Relaxed structures: Fm-3m Ar(110) on Pn-3m SiC2N4(110)

3 cells of Ar(110) on 1 of SiC2N4(110), with [1-1-2] along [001]; the film is strained by +4.7% and +4.7% in the plane and −2.8% along its normal. The learned potential PET-MAD placed the film on the substrate, for up to three pairs of terminations. DFT then relaxed up to 6 Å on each side of the interface, with the rest of the substrate held and the rest of the film rigid, and the same atoms of each slab alone.

The strained slab of Fm-3m Ar(110) alone (Ar30), relaxed in r2SCAN+rVV10:
30
Lattice="6.6394 0 0 0 9.3895 0 0 0 30.24" pbc="T T F"
Ar 3.809 2.429 6.91
Ar 6.033 5.575 6.907
Ar 1.613 8.695 6.912
Ar 0.483 2.399 8.685
Ar 2.699 5.537 8.682
Ar 4.925 8.671 8.695
Ar 3.838 2.421 10.596
Ar 6.039 5.548 10.587
Ar 1.625 8.676 10.595
Ar 0.563 2.465 12.428
Ar 2.776 5.594 12.428
Ar 4.989 8.724 12.428
Ar 3.882 2.465 14.208
Ar 6.096 5.594 14.208
Ar 1.669 8.724 14.208
Ar 0.563 2.465 15.988
Ar 2.776 5.594 15.988
Ar 4.989 8.724 15.988
Ar 3.882 2.465 17.768
Ar 6.096 5.594 17.768
Ar 1.669 8.724 17.768
Ar 0.559 2.47 19.638
Ar 2.772 5.6 19.638
Ar 4.985 8.73 19.638
Ar 3.873 2.458 21.5
Ar 6.087 5.588 21.5
Ar 1.66 8.717 21.5
Ar 0.543 2.475 23.333
Ar 2.756 5.605 23.333
Ar 4.969 8.735 23.333
